Relaxed structures from a DFT study of the etch step HCl(g) → Cl (on 1 Al) + H (on 3 Al) (HCl breaking its H-Cl bond) on bare Al(111)

They can include metastable forms and reference structures, such as a clean host or a free molecule. Learned potentials proposed many of the starting structures, and made any amorphous part.

A slab (Al64ClH), relaxed in r2SCAN+rVV10 with the first 32 atoms held:
66
Lattice="11.281 0 0 -5.6405 9.7696 0 0 0 22.5" pbc="T T F"
Al 0 1.628 6
Al 2.82 1.628 6
Al 5.641 1.628 6
Al 8.461 1.628 6
Al -1.41 4.071 6
Al 1.41 4.071 6
Al 4.23 4.071 6
Al 7.051 4.071 6
Al -2.82 6.513 6
Al 0 6.513 6
Al 2.82 6.513 6
Al 5.641 6.513 6
Al -4.23 8.956 6
Al -1.41 8.956 6
Al 1.41 8.956 6
Al 4.23 8.956 6
Al 1.41 0.814 8.303
Al 4.23 0.814 8.303
Al 7.051 0.814 8.303
Al 9.871 0.814 8.303
Al 0 3.257 8.303
Al 2.82 3.257 8.303
Al 5.64 3.257 8.303
Al 8.461 3.257 8.303
Al -1.41 5.699 8.303
Al 1.41 5.699 8.303
Al 4.23 5.699 8.303
Al 7.051 5.699 8.303
Al -2.82 8.141 8.303
Al 0 8.141 8.303
Al 2.82 8.141 8.303
Al 5.641 8.141 8.303
Al 0 0.002 10.587
Al 2.819 0.001 10.584
Al 5.64 0.001 10.587
Al 8.461 0.001 10.585
Al 1.411 2.443 10.585
Al 4.231 2.442 10.586
Al 7.05 2.443 10.587
Al 9.869 2.443 10.586
Al -2.821 4.886 10.586
Al 0 4.882 10.583
Al 2.821 4.886 10.585
Al 5.641 4.884 10.586
Al -4.23 7.327 10.587
Al -1.411 7.327 10.584
Al 1.41 7.328 10.587
Al 4.231 7.329 10.586
Al -0.001 1.629 12.903
Al 2.821 1.629 12.905
Al 5.64 1.628 12.906
Al 8.46 1.629 12.906
Al -1.411 4.068 12.906
Al 1.411 4.07 12.902
Al 4.231 4.071 12.905
Al 7.051 4.072 12.902
Al -2.82 6.515 12.904
Al 0 6.509 12.894
Al 2.82 6.514 12.903
Al 5.641 6.514 12.9
Al -4.231 8.955 12.908
Al -1.412 8.958 12.891
Al 1.411 8.957 12.903
Al 4.231 8.957 12.9
H -0.037 8.121 15.316
Cl -0.215 8.033 16.6
